Relaxed structures: amorphous Ge9Te82Se9

A learned potential made each cell by melting and quenching, and DFT then relaxed it at 0 K.

A cell of the glass, with its volume free (9 Ge, 9 Se and 82 Te atoms), relaxed in r2SCAN+rVV10:
100
Lattice="15.4022 0 0 0 15.4022 0 0 0 15.4022" pbc="T T T"
Te 2.694 12.982 0.052
Te 14.851 3.884 0.4
Te 6.692 10.892 0.385
Ge 3.89 15.32 0.366
Te 9.984 8.489 1.119
Te 4.192 6.233 1.198
Te 6.753 7.443 1.216
Te 6.354 15.047 1.343
Ge 0.532 15.125 1.748
Te 10.553 5.816 1.782
Te 2.468 1.518 1.863
Te 10.717 2.532 1.985
Se 6.838 3.42 2.108
Te 13.907 9.485 2.208
Te 11.568 12.297 2.174
Se 1.484 13.038 2.403
Ge 8.01 5.488 2.466
Te 0.642 7.735 2.625
Te 3.586 9.944 2.603
Te 5.402 12.126 2.602
Te 14.623 5.33 2.739
Te 13.877 0.528 3.206
Te 4.804 4.511 3.274
Te 9.069 12.283 3.342
Te 9.766 0.397 3.481
Te 8.291 9.669 3.943
Te 5.376 0.854 4.138
Te 12.309 8.464 4.169
Te 14.632 12.968 4.712
Te 3.983 13.871 4.897
Te 8.726 5.694 4.956
Te 1.657 2.86 5.248
Ge 14.664 1.935 5.309
Te 3.062 10.901 5.336
Te 7.858 0.894 5.4
Te 2.811 6.616 5.425
Te 12.886 3.909 5.464
Te 0.332 10.586 5.83
Te 5.202 8.064 5.896
Te 6.218 12.206 6.003
Te 12.187 10.431 6.152
Ge 6.626 5.902 6.456
Se 11.338 14.249 6.595
Te 7.88 9.748 6.666
Te 15.138 7.262 6.862
Ge 13.691 14.038 6.904
Te 5.312 3.677 7.045
Te 11.036 2.819 7.158
Se 14.684 0.739 7.386
Te 10.673 8.559 7.45
Ge 3.272 5.211 7.593
Te 3.397 0.736 7.794
Te 1.176 3.738 8.1
Te 12.725 6.615 8.146
Se 7.841 6.329 8.502
Te 5.253 12.539 8.575
Te 1.942 10.499 8.842
Te 5.764 15.228 8.836
Se 9.868 11.929 8.874
Ge 10.777 14.134 8.919
Te 14.175 12.584 9.009
Te 0.844 7.837 9.317
Se 9.261 0.517 9.351
Se 3.9 6.628 9.399
Te 12.405 3.04 9.568
Ge 6.08 5.814 10.017
Te 1.904 0.984 10.156
Te 6.272 9.469 10.248
Te 10.448 6.997 10.637
Te 12.721 14.313 10.622
Te 0.343 4.977 10.752
Te 13.115 7.809 10.803
Te 6.035 3.349 10.872
Te 1.608 13.787 10.882
Te 10.5 4.187 11.271
Te 3.28 10.171 11.341
Te 9.983 11.077 11.261
Te 9.928 0.881 11.819
Te 7.345 11.374 11.942
Te 6.459 7.322 12.123
Te 0.563 10.334 12.254
Te 3.954 13.408 12.436
Te 2.342 5.833 12.48
Te 7.256 0.641 12.744
Te 13.984 2.445 12.754
Te 4.036 0.712 13.285
Te 5.938 4.25 13.495
Te 10.083 8.062 13.739
Te 12.809 8.509 13.792
Se 12.845 11.181 13.87
Te 12.659 4.475 14.045
Te 12.829 0.374 14.249
Te 8.6 4.432 14.185
Te 7.143 13.602 14.383
Te 0.88 6.606 14.662
Te 15.224 14.465 14.686
Te 1.104 9.506 14.816
Te 4.209 9.743 14.916
Te 10.732 12.077 14.887
Te 9.151 1.832 15.093

A cell of the glass, with its volume free (9 Ge, 9 Se and 82 Te atoms), relaxed in r2SCAN+rVV10:
100
Lattice="15.3697 0 0 0 15.3697 0 0 0 15.3697" pbc="T T T"
Te 11.836 5.884 0.207
Te 3.384 3.878 0.311
Te 8.536 8.246 0.336
Se 0.819 6.921 0.996
Te 14.875 2.963 1.167
Se 5.996 1.482 1.341
Ge 8.312 5.83 1.278
Te 5.665 12.613 1.338
Te 12.092 15.163 1.338
Te 4.796 7.379 1.604
Te 10.114 11.756 1.65
Te 8.571 1.513 1.687
Te 14.577 14.268 2.29
Ge 9.607 9.31 2.437
Ge 5.337 14.943 2.561
Te 10.511 5.41 2.65
Te 6.289 5.313 2.809
Te 13.302 10.879 2.85
Te 2.846 0.101 3
Te 2.33 3.665 3.047
Te 11.663 1.795 3.197
Ge 1.516 6.154 3.172
Te 11.92 8.346 3.185
Te 0.527 9.962 3.225
Te 1.92 12.821 3.693
Te 3.336 8.017 3.801
Te 5.136 11.523 3.822
Te 14.389 6.118 3.978
Se 8.059 8.736 4.162
Ge 8.298 1.353 4.277
Se 9.42 12.272 4.815
Te 6.627 14.765 4.849
Ge 7.444 10.909 4.884
Te 13.413 13.398 4.883
Se 10.415 0.532 5.024
Te 0.147 1.738 5.328
Se 7.749 3.411 5.269
Te 4.153 0.946 6.015
Te 13.92 4.36 6.041
Te 4.376 4.781 6.229
Te 6.298 6.791 6.353
Te 0.053 9.563 6.376
Te 2.611 13.082 6.473
Te 13.636 0.216 6.718
Te 9.699 6.031 6.936
Te 2.326 6.519 6.919
Te 2.635 10.341 6.86
Te 12.219 8.915 7.244
Ge 9.9 12.053 7.174
Te 9.626 3.275 7.312
Te 1.968 2.305 7.383
Te 6.609 10.825 7.384
Te 12.406 12.576 7.64
Te 12.355 6.113 7.939
Te 9.192 9.602 7.9
Te 5.868 1.042 8.311
Te 8.196 13.544 8.491
Te 12.224 3.096 8.805
Te 5.772 7.292 9.039
Te 10.235 0.105 9.099
Te 14.355 9.227 9.076
Se 15.314 4.998 9.528
Te 2.245 6.245 9.645
Te 3.617 14.175 9.805
Te 15.314 0.506 9.942
Te 4.73 2.984 9.914
Te 6.746 4.934 10.029
Te 2.051 9.951 10.312
Te 1.29 12.65 10.402
Te 13.144 12.242 10.593
Te 8.546 1.607 10.654
Te 10.565 7.047 10.682
Te 8.645 10.947 10.828
Te 5.506 13.152 11.488
Te 13.161 14.765 11.532
Ge 15.107 3.889 11.621
Te 12.52 3.338 11.679
Te 1.277 1.822 11.958
Te 8.619 8.424 12.035
Te 12.799 6.786 12.34
Se 13.525 9.245 12.605
Te 5.431 7.251 12.718
Te 4.11 4.734 12.896
Te 1.608 9.132 12.969
Se 0.48 5.6 13.132
Te 9.244 1.108 13.334
Te 8.179 12.049 13.414
Te 10.234 13.935 13.538
Te 6.469 3.188 13.576
Te 0.126 12.155 13.669
Te 5.455 14.876 13.708
Te 4.154 9.351 14.043
Te 8.521 4.876 14.131
Te 2.82 14.908 14.386
Te 14.527 14.584 14.527
Te 11.038 10.764 14.572
Te 12.522 3.268 15.013
Ge 0.954 4.771 15.339
Te 13.594 9.819 15.26
Te 2.429 12.311 15.363

A cell of the glass, with its volume free (9 Ge, 9 Se and 82 Te atoms), relaxed in r2SCAN+rVV10:
100
Lattice="15.2252 0 0 0 15.2252 0 0 0 15.2252" pbc="T T T"
Te 1.522 12.937 0.173
Te 14.624 11.025 0.323
Te 0.839 8.574 0.468
Te 14.703 4.12 0.632
Te 11.835 12.89 0.648
Se 6.532 4.259 0.784
Te 11.932 2.724 1.12
Te 3.753 8.003 1.621
Ge 4.723 3.129 1.838
Te 5.256 10.715 1.776
Se 9.621 5.791 2.142
Se 6.435 13.125 2.141
Te 3.739 14.555 2.248
Te 9.475 1.709 2.318
Te 13.326 6.544 2.34
Te 1.097 0.547 2.52
Ge 8.204 3.938 2.496
Ge 11.641 4.622 2.813
Te 10.915 11.396 2.796
Te 2.945 4.625 3.022
Te 6.134 7.137 3.003
Te 2.992 12.005 3.434
Te 14.679 9.851 3.557
Te 5.609 1.518 3.696
Te 12.813 0.195 3.829
Ge 1.82 2.545 4.123
Te 13.707 12.612 4.097
Te 2.596 8.746 4.182
Te 9.815 13.628 4.24
Ge 7.386 12.673 4.287
Te 11.663 7.567 4.511
Se 6.963 10.361 4.723
Te 7.183 3.851 4.91
Te 1.038 13.661 4.903
Se 15.075 3.359 5.155
Te 11.608 4.28 5.42
Te 4.851 7.564 5.49
Ge 11.586 1.634 5.655
Te 8.314 6.471 5.703
Te 13.761 8.688 5.895
Te 3.249 1.358 5.964
Se 6.085 13.845 5.955
Te 9.069 0.851 6.097
Te 1.168 5.623 6.325
Te 1.132 11.394 6.737
Te 10.294 9.993 6.753
Ge 7.754 10.449 6.959
Te 0.603 1.185 7.161
Te 3.679 11.931 7.676
Te 5.203 4.346 7.764
Te 2.491 7.897 7.752
Te 7.23 12.845 8.043
Te 12.462 0.971 8.1
Te 10.255 14.365 8.073
Te 8.97 6.18 8.375
Te 6.45 8.782 8.463
Ge 0.132 5.581 8.766
Te 7.643 3.469 8.938
Te 11.42 4.876 8.915
Te 4.383 0.503 8.994
Te 14.393 12.993 9.02
Te 11.184 11.202 9.116
Te 13.52 7.494 9.258
Te 1.148 14.849 9.462
Te 3.584 3.118 9.629
Te 0.14 9.62 9.642
Se 14.456 3.581 9.652
Te 6.936 0.697 10.149
Te 2.306 6.218 10.089
Te 3.315 10.888 10.217
Te 10.383 2.495 10.421
Te 7.346 10.171 10.739
Te 10.024 9.371 11.043
Te 12.959 12.809 11.501
Te 9.944 14.819 11.484
Te 4.061 13.153 11.627
Te 7.874 5.703 11.661
Te 0.84 3.834 11.846
Te 14.706 10.672 12.175
Te 13.117 7.813 12.537
Te 5.541 1.476 12.585
Te 9.05 3.417 12.81
Se 12.131 5.411 12.771
Se 12.945 1.747 12.855
Te 4.843 5.405 12.977
Te 1.178 14.37 13.049
Te 1.616 7.946 13.07
Ge 13.9 3.935 13.405
Te 9.245 7.33 13.526
Te 4.433 8.128 13.481
Te 10.919 11.191 13.784
Te 7.509 11.537 13.924
Te 9.562 0.476 14.104
Te 4.65 11.767 14.11
Te 6.869 15.002 14.323
Te 2.43 4.668 14.382
Te 14.214 0.297 14.495
Te 3.404 2.091 14.998
Te 12.005 8.889 15.051
Te 7.531 8.961 15.053

A cell of the glass, with its volume free (9 Ge, 9 Se and 82 Te atoms), relaxed in r2SCAN+rVV10:
100
Lattice="15.3679 0 0 0 15.3679 0 0 0 15.3679" pbc="T T T"
Te 11.052 9.997 0.336
Te 1.88 5.336 0.404
Te 9.539 13.941 0.382
Te 2.84 2.812 0.943
Te 1.737 11.443 1.119
Te 8.456 1.773 1.179
Te 5.145 12.613 1.176
Te 6.887 4.074 1.278
Te 8.381 9.746 1.542
Te 13.545 3.328 1.57
Te 12.295 0.925 1.667
Se 0.295 14.936 1.828
Te 10.935 6.944 1.875
Te 5.093 9.332 2.052
Te 7.741 12.395 2.236
Te 12.387 11.533 2.292
Te 0.618 6.209 2.638
Te 10.46 4.331 2.785
Te 4.957 6.569 2.92
Te 14.069 9.422 2.989
Te 2.601 9.92 3.237
Te 7.34 0.48 3.357
Te 4.057 0.44 3.547
Se 8.092 4.957 3.555
Ge 1.463 0.462 3.738
Te 4.216 13.071 3.946
Se 1.188 2.786 4.145
Te 10.658 13.772 4.112
Te 12.211 7.835 4.244
Te 2.806 6.41 4.518
Te 13.674 14.191 4.769
Te 9.299 0.611 5.267
Te 7.92 8.437 5.317
Te 9.6 11.378 5.306
Te 12.656 2.021 5.36
Se 0.866 14.494 5.543
Te 11.434 4.509 5.766
Te 0.424 10.628 5.944
Ge 15.07 2.86 6.013
Te 5.209 3.467 6.128
Se 15.142 5.236 6.275
Te 13.337 11.895 6.401
Te 7.933 3.245 6.517
Te 5.804 9.592 6.647
Te 7.474 12.604 6.563
Te 4.197 0.973 6.884
Te 3.97 13.164 7.135
Te 9.136 6.894 7.266
Te 4.951 6.969 7.306
Te 12.814 8.841 7.417
Se 11.209 14.504 7.957
Se 0.186 1.678 8.056
Te 1.83 11.706 8.138
Ge 10.843 1.636 8.218
Te 2.369 7.558 8.18
Ge 14.404 5.253 8.548
Te 11.857 4.73 8.596
Te 10.386 8.922 8.703
Te 8.115 1.797 8.94
Te 14.641 7.754 9.29
Te 7.974 12.169 9.26
Te 3.08 4.142 9.445
Te 14.176 12.309 9.508
Ge 0.529 3.515 9.562
Te 3.997 1.56 9.696
Ge 10.164 13.552 9.805
Se 6.977 8.922 10.208
Te 3.015 9.329 10.249
Te 7.244 4.566 10.336
Te 11.742 11.588 10.64
Te 1.67 14.61 10.683
Te 11.683 1.813 10.83
Ge 14.266 0.468 11.01
Ge 6.357 6.908 11.388
Te 5.265 13.485 11.462
Te 9.667 0.083 11.652
Te 3.664 7.12 11.916
Te 15.223 2.804 11.952
Te 10.963 5.541 12.04
Te 0.294 12.546 11.997
Te 13.458 9.049 12.135
Ge 6.995 9.959 12.358
Se 8.782 11.496 12.479
Te 8.063 3.88 12.871
Te 15.038 6.885 12.918
Te 10.229 8.031 12.882
Te 4.639 10.977 12.978
Te 3.464 14.876 13.118
Te 13.838 14.433 13.342
Te 7.513 13.693 13.657
Te 7.407 7.69 13.788
Te 5.598 2.979 13.912
Te 11.386 0.611 14.413
Te 12.229 4.205 14.405
Te 13.789 10.505 14.463
Te 4.175 8.376 14.568
Te 1.192 9.331 14.731
Te 5.641 0.322 14.99
Te 0.993 1.048 15.185
Te 13.32 6.597 15.232

A cell of the glass, with its volume free (9 Ge, 9 Se and 82 Te atoms), relaxed in r2SCAN+rVV10:
100
Lattice="15.2983 0 0 0 15.2983 0 0 0 15.2983" pbc="T T T"
Te 12.637 5.126 0.065
Te 1.193 4.813 0.574
Te 8.808 3.455 0.68
Te 0.906 7.644 0.811
Te 7.202 15.225 0.85
Te 4.621 4.062 1.001
Te 3.997 8.45 0.978
Te 8.929 12.798 1.139
Te 10.243 5.857 1.204
Te 1.164 11.304 1.344
Te 6.754 9.076 1.402
Te 10.455 10.112 1.702
Te 3.842 1.024 1.892
Te 1.15 1.571 2.033
Te 4.074 11.921 2.068
Te 12.642 13.668 2.216
Te 10.41 1.529 2.594
Te 6.885 3.819 2.68
Te 6.88 11.506 2.832
Te 12.755 2.904 2.882
Te 12.833 7.075 3.015
Te 1.01 4.221 3.288
Te 13.076 11.132 3.329
Te 8.19 7.016 3.626
Te 3.96 7.779 3.726
Te 3.67 14.107 3.697
Te 0.456 11.849 3.947
Te 1.247 7.352 4.056
Te 9.478 9.45 4.237
Ge 12.038 4.967 4.37
Te 11.205 14.771 4.584
Te 8.38 14.541 4.653
Te 3.895 4.364 4.788
Te 9.506 4.962 5.111
Te 13.594 8.435 5.347
Se 5.742 0.993 5.489
Te 3.317 1.835 5.889
Te 15.007 14.742 6.105
Se 0.082 1.942 6.204
Te 3.384 11.422 6.361
Te 13.626 5.129 6.458
Te 6.103 4.893 6.615
Se 6.597 9.028 6.554
Te 9.233 1.817 6.886
Te 11.2 8.413 6.891
Te 2.266 7.494 7.13
Te 7.441 13.329 7.133
Ge 6.675 2.403 7.17
Se 14.605 11.12 7.183
Te 9.594 11.615 7.302
Te 13.04 2.633 7.394
Ge 1.469 10.033 7.528
Te 11.581 13.457 7.876
Ge 5.019 10.16 7.982
Te 8.211 8.429 8.419
Te 10.231 3.764 8.539
Ge 0.473 14.368 8.586
Te 3.086 14.62 8.719
Te 3.15 3.637 9.126
Te 12.237 7.091 9.137
Se 5.799 1.693 9.248
Te 3.877 8.207 9.39
Ge 15.117 12.092 9.357
Te 7.002 6.082 9.607
Te 5.946 11.958 9.648
Se 15.163 0.886 10.026
Te 1.768 10.513 10.083
Te 8.771 0.133 10.189
Ge 2.206 1.265 10.194
Se 13.902 8.66 10.213
Te 1.288 5.335 10.361
Te 11.158 14.022 10.545
Se 10.329 10.179 10.8
Te 9.352 2.654 11.096
Te 5.232 3.798 11.16
Se 13.698 12.301 11.305
Te 9.13 6.221 11.386
Te 12.981 3.857 11.534
Te 6.759 9.966 11.535
Ge 12.592 10.168 11.541
Te 0.305 3.665 12.426
Te 5.261 15.141 12.354
Te 2.894 1.339 12.715
Te 3.759 5.761 12.718
Te 12.517 6.323 12.864
Te 3.642 9.235 12.983
Ge 9.7 9.874 13.089
Te 11.84 1.481 13.344
Te 1.046 8.265 13.347
Te 2.76 11.941 13.337
Te 8.14 0.159 13.449
Te 8.202 7.72 13.521
Te 7.744 11.561 13.732
Te 0.44 14.646 14
Te 6.114 4.916 14.057
Te 12.136 9.631 14.126
Te 10.67 14.244 14.139
Te 4.752 13.435 14.619
Te 14.152 1.449 14.902
Te 14.291 12.571 15.227

A cell of the glass, with its volume free (9 Ge, 9 Se and 82 Te atoms), relaxed in r2SCAN+rVV10:
100
Lattice="15.245 0 0 0 15.245 0 0 0 15.245" pbc="T T T"
Te 12.36 10.433 0.037
Te 3.215 4.694 0.122
Te 14.472 2.462 0.241
Ge 12.094 3.464 0.24
Te 12.689 13.634 0.284
Te 10.215 1.619 0.634
Ge 3.273 0.754 0.713
Te 7.906 4.459 0.792
Se 5.244 2.073 0.91
Te 0.197 13.509 0.911
Te 7.532 7.19 1.262
Te 6.084 10.281 1.442
Te 1.944 10.825 1.509
Se 4.102 13.913 1.506
Se 11.713 5.158 1.833
Te 7.961 14.411 2.314
Ge 5.666 0.268 2.442
Se 1.699 1.38 2.415
Te 0.981 4.544 2.589
Te 14.877 6.977 2.635
Te 5.391 6.493 3.025
Te 11.02 8.775 2.952
Te 3.938 9.528 3.037
Te 15.089 10.47 3.339
Te 13.593 1.715 3.415
Te 9.894 1.973 3.459
Te 7.579 3.509 3.546
Te 11.746 12.89 3.588
Ge 11.932 3.706 3.696
Te 6.905 12.537 4.167
Te 14.813 13.169 4.292
Ge 2.691 0.556 4.442
Te 3.08 4.782 4.413
Se 5.015 0.976 4.643
Te 9.885 6.898 4.607
Te 2.417 13.206 4.781
Te 12.161 10.492 4.977
Te 6.408 7.735 5.346
Te 1.11 8.045 5.297
Te 11.929 5.321 5.736
Te 14.182 0.85 6.149
Te 7.779 14.325 6.273
Te 1.614 1.883 6.38
Te 11.355 14.486 6.395
Te 1.362 5.544 6.487
Te 7.634 4.788 6.558
Te 6.085 10.985 6.789
Te 2.749 9.566 7.056
Te 8.86 11.204 7.31
Te 9.633 3.065 7.502
Te 9.036 8.476 7.61
Te 12.556 11.931 7.653
Te 2.549 13.351 7.852
Te 5.606 13.504 7.962
Te 5.236 2.964 8.117
Te 4.628 7.356 8.112
Te 13.428 9.085 8.07
Te 8.225 1.001 8.779
Te 11.133 0.33 9.017
Te 0.686 9.631 9.049
Te 15.05 12.803 9.116
Te 6.626 5.331 9.206
Te 14.211 0.251 9.286
Te 14.802 5.922 9.532
Te 13.343 3.614 9.689
Te 1.298 2.325 9.927
Te 4.002 1.565 10.125
Te 11 6.676 10.368
Te 8.501 8.15 10.357
Se 6.144 10.118 10.431
Te 3.373 7.31 10.664
Te 2.892 13.435 10.733
Se 8.694 13.007 10.826
Te 11.539 10.778 11.219
Te 1.796 5 11.263
Te 2.982 10.704 11.419
Te 8.061 2.622 11.566
Te 14.815 8.034 11.887
Ge 12.146 8.358 11.992
Ge 7.212 11.455 12.016
Te 5.973 6.305 12.351
Te 11.139 1.007 12.49
Te 14.346 3.034 12.628
Ge 9.163 14.513 12.618
Te 13.187 14.422 12.831
Te 4.456 4.025 12.89
Se 7.259 0.688 13.081
Te 11.928 4.487 13.088
Te 8.469 5.112 13.109
Te 0.747 10.435 13.15
Te 5.614 12.926 13.477
Te 2.187 1.065 13.649
Ge 10.498 11.124 13.607
Te 1.279 13.544 13.559
Te 8.326 9.719 13.748
Te 4.55 10.524 14.266
Te 11.58 7.767 14.514
Se 9.659 13.185 14.537
Te 2.439 7.278 14.775
Te 14.897 7.221 14.97
